Relaxed structures: ZrSeS on WSi2N4

In the stack, the two sheets are strained by up to about 3% to share a cell.

The stack (N28S4Se4Si14W7Zr4), relaxed in r2SCAN+rVV10:
61
Lattice="7.5661 0 0 3.7831 6.5525 0 0 0 27.2623" pbc="T T F"
N 1.621 0.312 6.983
N 6.485 1.248 6.983
N 3.783 2.184 6.982
N 8.646 3.12 6.983
N 5.945 4.056 6.983
N 3.242 4.992 6.983
N 8.106 5.928 6.983
Si 3.243 0.624 7.488
Si 8.106 1.56 7.488
Si 5.404 2.497 7.488
Si 2.701 3.432 7.488
Si 7.566 4.368 7.488
Si 4.864 5.304 7.488
Si 9.727 6.24 7.488
N 3.243 0.624 9.219
N 8.107 1.56 9.219
N 5.404 2.496 9.219
N 2.702 3.432 9.219
N 7.566 4.368 9.219
N 4.863 5.304 9.219
N 9.728 6.241 9.219
W 0 0 10.485
W 4.864 0.936 10.485
W 2.162 1.872 10.485
W 7.026 2.808 10.485
W 4.323 3.744 10.485
W 9.187 4.681 10.485
W 6.485 5.616 10.485
N 3.242 0.623 11.749
N 5.405 2.496 11.75
N 2.702 3.433 11.748
N 8.106 1.56 11.751
N 7.566 4.369 11.752
N 4.864 5.304 11.751
N 9.728 6.241 11.752
Si 3.242 0.623 13.48
Si 8.106 1.561 13.483
Si 5.405 2.496 13.481
Si 2.702 3.433 13.478
Si 7.566 4.369 13.483
Si 4.865 5.304 13.482
Si 9.728 6.24 13.484
N 1.62 0.313 13.986
N 6.485 1.248 13.99
N 3.782 2.183 13.975
N 8.649 3.122 13.984
N 5.945 4.055 13.989
N 3.244 4.991 13.985
N 8.105 5.929 13.989
S 4.094 2.356 17.285
S 7.875 2.353 17.281
S 5.985 5.631 17.28
S 9.767 5.631 17.28
Zr 0.311 0.17 18.641
Zr 4.094 0.17 18.641
Zr 2.203 3.447 18.643
Zr 5.986 3.445 18.641
Se 2.202 1.262 20.239
Se 5.986 1.262 20.239
Se 4.094 4.539 20.239
Se 7.877 4.538 20.238
